Relaxed crystal structures

Ga2GeBr8 (C2/m), relaxed in rev-vdW-DF2:
{"group": "C2/m", "cell": {"a": 13.577, "b": 8.13, "c": 6.445, "beta": 94.17}, "sites": [["Ga", "4i", 0.1816, 0, 0.6267], ["Ge", "2a", 0, 0, 0], ["Br", "4i", 0.1798, 0, 0.2567], ["Br", "4i", 0.3452, 0, 0.755], ["Br", "8j", 0.0903, 0.2301, 0.7453]]}

PtGa8Ge3Br32 (C2/m), relaxed in rev-vdW-DF2:
{"group": "C2/m", "cell": {"a": 12.944, "b": 16.089, "c": 13.725, "beta": 91.27}, "sites": [["Pt", "2a", 0, 0, 0], ["Ga", "4i", 0.1863, 0, 0.8253], ["Ga", "4i", 0.3208, 0, 0.1943], ["Ga", "8j", 0.1967, 0.2517, 0.3219], ["Ge", "2b", 0, 0.5, 0], ["Ge", "4h", 0, 0.2556, 0.5], ["Br", "4i", 0.1178, 0, 0.6695], ["Br", "4i", 0.1428, 0, 0.199], ["Br", "4i", 0.368, 0, 0.8258], ["Br", "4i", 0.3982, 0, 0.3484], ["Br", "8j", 0.1132, 0.1072, 0.9297], ["Br", "8j", 0.1191, 0.2505, 0.6788], ["Br", "8j", 0.1204, 0.3838, 0.9037], ["Br", "8j", 0.1289, 0.1378, 0.4144], ["Br", "8j", 0.1374, 0.3695, 0.4112], ["Br", "8j", 0.1394, 0.2537, 0.1609]]}

BiGa8Ge3Br32 (C2/m), relaxed in rev-vdW-DF2:
{"group": "C2/m", "cell": {"a": 13.25, "b": 16.174, "c": 13.609, "beta": 93.51}, "sites": [["Bi", "2a", 0, 0, 0], ["Ga", "4i", 0.1934, 0, 0.8243], ["Ga", "4i", 0.3334, 0, 0.1975], ["Ga", "8j", 0.1898, 0.2484, 0.322], ["Ge", "2b", 0, 0.5, 0], ["Ge", "4h", 0, 0.2547, 0.5], ["Br", "4i", 0.117, 0, 0.6678], ["Br", "4i", 0.1568, 0, 0.1971], ["Br", "4i", 0.3712, 0, 0.8215], ["Br", "4i", 0.4043, 0, 0.3577], ["Br", "8j", 0.1136, 0.3845, 0.9004], ["Br", "8j", 0.1231, 0.1364, 0.4153], ["Br", "8j", 0.1271, 0.2471, 0.1594], ["Br", "8j", 0.1297, 0.2539, 0.677], ["Br", "8j", 0.1352, 0.366, 0.4104], ["Br", "8j", 0.1426, 0.1174, 0.9206]]}

SrGa8Ge3Br32 (C2/m), relaxed in rev-vdW-DF2:
{"group": "C2/m", "cell": {"a": 12.997, "b": 17.946, "c": 12.807, "beta": 97.83}, "sites": [["Sr", "2a", 0, 0, 0], ["Ga", "4i", 0.183, 0, 0.7919], ["Ga", "4i", 0.3325, 0, 0.2004], ["Ga", "8j", 0.1736, 0.2466, 0.3032], ["Ge", "2b", 0, 0.5, 0], ["Ge", "4h", 0, 0.2561, 0.5], ["Br", "4i", 0.1173, 0, 0.6148], ["Br", "4i", 0.1496, 0, 0.2049], ["Br", "4i", 0.368, 0, 0.8061], ["Br", "4i", 0.4069, 0, 0.3751], ["Br", "8j", 0.1064, 0.2453, 0.1261], ["Br", "8j", 0.1078, 0.1477, 0.4023], ["Br", "8j", 0.1216, 0.3966, 0.9026], ["Br", "8j", 0.1294, 0.1061, 0.8834], ["Br", "8j", 0.1306, 0.3542, 0.3973], ["Br", "8j", 0.1423, 0.265, 0.6881]]}

PtGa8Ge3Br32 (C2/m), relaxed in rev-vdW-DF2:
{"group": "C2/m", "cell": {"a": 12.85, "b": 16.432, "c": 13.354, "beta": 94.71}, "sites": [["Pt", "2a", 0, 0, 0], ["Ga", "4i", 0.1822, 0, 0.8163], ["Ga", "4i", 0.3105, 0, 0.18], ["Ga", "8j", 0.1847, 0.2507, 0.3143], ["Ge", "2b", 0, 0.5, 0], ["Ge", "4h", 0, 0.2474, 0.5], ["Br", "4i", 0.1201, 0, 0.6487], ["Br", "4i", 0.1239, 0, 0.1721], ["Br", "4i", 0.3681, 0, 0.8182], ["Br", "4i", 0.3726, 0, 0.3477], ["Br", "8j", 0.1179, 0.1094, 0.9136], ["Br", "8j", 0.1296, 0.2461, 0.6832], ["Br", "8j", 0.1272, 0.3859, 0.9098], ["Br", "8j", 0.1284, 0.1353, 0.405], ["Br", "8j", 0.1238, 0.3628, 0.409], ["Br", "8j", 0.1221, 0.252, 0.147]]}

Ga8ZrGe3Br32 (C2/m), relaxed in rev-vdW-DF2:
{"group": "C2/m", "cell": {"a": 13.032, "b": 16.14, "c": 13.523, "beta": 95.29}, "sites": [["Ga", "4i", 0.1969, 0, 0.8064], ["Ga", "4i", 0.3147, 0, 0.174], ["Ga", "8j", 0.1848, 0.2508, 0.3188], ["Zr", "2a", 0, 0, 0], ["Ge", "2b", 0, 0.5, 0], ["Ge", "4h", 0, 0.2443, 0.5], ["Br", "4i", 0.1266, 0, 0.1732], ["Br", "4i", 0.1271, 0, 0.6375], ["Br", "4i", 0.3702, 0, 0.3407], ["Br", "4i", 0.3888, 0, 0.8137], ["Br", "8j", 0.1116, 0.1091, 0.9146], ["Br", "8j", 0.1207, 0.2534, 0.1535], ["Br", "8j", 0.1226, 0.3629, 0.4143], ["Br", "8j", 0.1287, 0.1322, 0.4051], ["Br", "8j", 0.1319, 0.2458, 0.6808], ["Br", "8j", 0.1355, 0.3836, 0.9185]]}

Ga8ZrGe3Br32 (C2/m), relaxed in HSE06+D3:
{"group": "C2/m", "cell": {"a": 12.801, "b": 16.105, "c": 13.359, "beta": 94.94}, "sites": [["Ga", "4i", 0.1884, 0, 0.8147], ["Ga", "4i", 0.314, 0, 0.1796], ["Ga", "8j", 0.1841, 0.2495, 0.3172], ["Zr", "2a", 0, 0, 0], ["Ge", "2b", 0, 0.5, 0], ["Ge", "4h", 0, 0.2475, 0.5], ["Br", "4i", 0.1234, 0, 0.6496], ["Br", "4i", 0.1274, 0, 0.1744], ["Br", "4i", 0.3733, 0, 0.8183], ["Br", "4i", 0.3758, 0, 0.3453], ["Br", "8j", 0.1206, 0.2505, 0.1521], ["Br", "8j", 0.1245, 0.3628, 0.41], ["Br", "8j", 0.1249, 0.1118, 0.9092], ["Br", "8j", 0.1271, 0.1338, 0.4066], ["Br", "8j", 0.1279, 0.3851, 0.9112], ["Br", "8j", 0.1318, 0.2487, 0.6796]]}

PdGa8Ge3Br32 (C2/m), relaxed in rev-vdW-DF2:
{"group": "C2/m", "cell": {"a": 12.893, "b": 16.119, "c": 13.666, "beta": 91.54}, "sites": [["Pd", "2a", 0, 0, 0], ["Ga", "4i", 0.1845, 0, 0.8246], ["Ga", "4i", 0.3181, 0, 0.1915], ["Ga", "8j", 0.1957, 0.2517, 0.3206], ["Ge", "2b", 0, 0.5, 0], ["Ge", "4h", 0, 0.2538, 0.5], ["Br", "4i", 0.1186, 0, 0.6666], ["Br", "4i", 0.1387, 0, 0.1939], ["Br", "4i", 0.3672, 0, 0.8254], ["Br", "4i", 0.3936, 0, 0.3475], ["Br", "8j", 0.1122, 0.108, 0.9268], ["Br", "8j", 0.1194, 0.2492, 0.6799], ["Br", "8j", 0.1219, 0.3838, 0.905], ["Br", "8j", 0.1301, 0.137, 0.4128], ["Br", "8j", 0.135, 0.3686, 0.411], ["Br", "8j", 0.1378, 0.2539, 0.1588]]}

PdGa8Ge3Br32 (C2/m), relaxed in rev-vdW-DF2:
{"group": "C2/m", "cell": {"a": 12.833, "b": 16.335, "c": 13.417, "beta": 94.32}, "sites": [["Pd", "2a", 0, 0, 0], ["Ga", "4i", 0.1825, 0, 0.8186], ["Ga", "4i", 0.3088, 0, 0.1784], ["Ga", "8j", 0.1862, 0.2514, 0.3155], ["Ge", "2b", 0, 0.5, 0], ["Ge", "4h", 0, 0.2482, 0.5], ["Br", "4i", 0.1205, 0, 0.6521], ["Br", "4i", 0.1224, 0, 0.1719], ["Br", "4i", 0.3685, 0, 0.8196], ["Br", "4i", 0.3708, 0, 0.345], ["Br", "8j", 0.1185, 0.1106, 0.9149], ["Br", "8j", 0.128, 0.2464, 0.6826], ["Br", "8j", 0.1281, 0.3851, 0.9105], ["Br", "8j", 0.1288, 0.1354, 0.4059], ["Br", "8j", 0.125, 0.3644, 0.4096], ["Br", "8j", 0.1235, 0.2525, 0.1494]]}

PdGa8Ge3Br32 (C2/m), relaxed in HSE06+D3:
{"group": "C2/m", "cell": {"a": 12.702, "b": 16.198, "c": 13.266, "beta": 94.55}, "sites": [["Pd", "2a", 0, 0, 0], ["Ga", "4i", 0.1811, 0, 0.8185], ["Ga", "4i", 0.3098, 0, 0.1787], ["Ga", "8j", 0.1849, 0.2512, 0.3151], ["Ge", "2b", 0, 0.5, 0], ["Ge", "4h", 0, 0.2484, 0.5], ["Br", "4i", 0.1198, 0, 0.6518], ["Br", "4i", 0.124, 0, 0.172], ["Br", "4i", 0.3665, 0, 0.8208], ["Br", "4i", 0.3714, 0, 0.3453], ["Br", "8j", 0.1182, 0.1105, 0.914], ["Br", "8j", 0.1227, 0.2522, 0.1489], ["Br", "8j", 0.1244, 0.3639, 0.4085], ["Br", "8j", 0.1282, 0.1359, 0.4055], ["Br", "8j", 0.1278, 0.3857, 0.9099], ["Br", "8j", 0.1298, 0.2466, 0.6816]]}

Ga8AlGe3Br32 (C2/m), relaxed in rev-vdW-DF2:
{"group": "C2/m", "cell": {"a": 12.839, "b": 17.901, "c": 12.515, "beta": 96.7}, "sites": [["Ga", "4i", 0.1661, 0, 0.7931], ["Ga", "4i", 0.3179, 0, 0.1928], ["Ga", "8j", 0.1782, 0.2555, 0.2997], ["Al", "2a", 0, 0, 0], ["Ge", "2b", 0, 0.5, 0], ["Ge", "4h", 0, 0.2418, 0.5], ["Br", "4i", 0.0857, 0, 0.613], ["Br", "4i", 0.128, 0, 0.1795], ["Br", "4i", 0.3584, 0, 0.8116], ["Br", "4i", 0.3739, 0, 0.3749], ["Br", "8j", 0.0998, 0.0986, 0.9164], ["Br", "8j", 0.1073, 0.3533, 0.4022], ["Br", "8j", 0.1117, 0.2555, 0.12], ["Br", "8j", 0.1255, 0.3945, 0.9007], ["Br", "8j", 0.1362, 0.229, 0.6956], ["Br", "8j", 0.1379, 0.1462, 0.3952]]}

Ga8TiGe3Br32 (C2/m), relaxed in rev-vdW-DF2:
{"group": "C2/m", "cell": {"a": 12.874, "b": 16.252, "c": 13.461, "beta": 94.34}, "sites": [["Ga", "4i", 0.1861, 0, 0.8179], ["Ga", "4i", 0.3088, 0, 0.1761], ["Ga", "8j", 0.1865, 0.2507, 0.3169], ["Ti", "2a", 0, 0, 0], ["Ge", "2b", 0, 0.5, 0], ["Ge", "4h", 0, 0.2474, 0.5], ["Br", "4i", 0.1205, 0, 0.1682], ["Br", "4i", 0.1218, 0, 0.6521], ["Br", "4i", 0.3698, 0, 0.3424], ["Br", "4i", 0.3723, 0, 0.8188], ["Br", "8j", 0.1177, 0.11, 0.9158], ["Br", "8j", 0.1231, 0.2522, 0.1516], ["Br", "8j", 0.1251, 0.3642, 0.411], ["Br", "8j", 0.1284, 0.2469, 0.6819], ["Br", "8j", 0.1287, 0.1339, 0.4062], ["Br", "8j", 0.1294, 0.3841, 0.9131]]}

CaGa8Ge3Br32 (C2/m), relaxed in rev-vdW-DF2:
{"group": "C2/m", "cell": {"a": 12.947, "b": 16.371, "c": 13.576, "beta": 94.69}, "sites": [["Ca", "2a", 0, 0, 0], ["Ga", "4i", 0.1881, 0, 0.815], ["Ga", "4i", 0.3168, 0, 0.184], ["Ga", "8j", 0.1848, 0.2494, 0.3184], ["Ge", "2b", 0, 0.5, 0], ["Ge", "4h", 0, 0.2504, 0.5], ["Br", "4i", 0.1237, 0, 0.651], ["Br", "4i", 0.1327, 0, 0.1833], ["Br", "4i", 0.3724, 0, 0.819], ["Br", "4i", 0.3814, 0, 0.3478], ["Br", "8j", 0.1204, 0.2493, 0.1543], ["Br", "8j", 0.1253, 0.1356, 0.4098], ["Br", "8j", 0.1261, 0.386, 0.9085], ["Br", "8j", 0.1271, 0.364, 0.4091], ["Br", "8j", 0.1301, 0.1147, 0.9055], ["Br", "8j", 0.1308, 0.2516, 0.6791]]}

Ga8Ge3SbBr32 (C2/m), relaxed in rev-vdW-DF2:
{"group": "C2/m", "cell": {"a": 13.174, "b": 16.116, "c": 13.675, "beta": 92.97}, "sites": [["Ga", "4i", 0.1696, 0, 0.804], ["Ga", "4i", 0.3077, 0, 0.1744], ["Ga", "8j", 0.1913, 0.2509, 0.3228], ["Ge", "2a", 0, 0, 0], ["Ge", "4h", 0, 0.2446, 0.5], ["Sb", "2b", 0, 0.5, 0], ["Br", "4i", 0.0972, 0, 0.6458], ["Br", "4i", 0.129, 0, 0.1772], ["Br", "4i", 0.3465, 0, 0.8015], ["Br", "4i", 0.3834, 0, 0.3299], ["Br", "8j", 0.1157, 0.1159, 0.9017], ["Br", "8j", 0.1241, 0.3634, 0.416], ["Br", "8j", 0.1274, 0.2465, 0.6769], ["Br", "8j", 0.1288, 0.252, 0.1615], ["Br", "8j", 0.1361, 0.1326, 0.4109], ["Br", "8j", 0.1388, 0.3828, 0.9218]]}
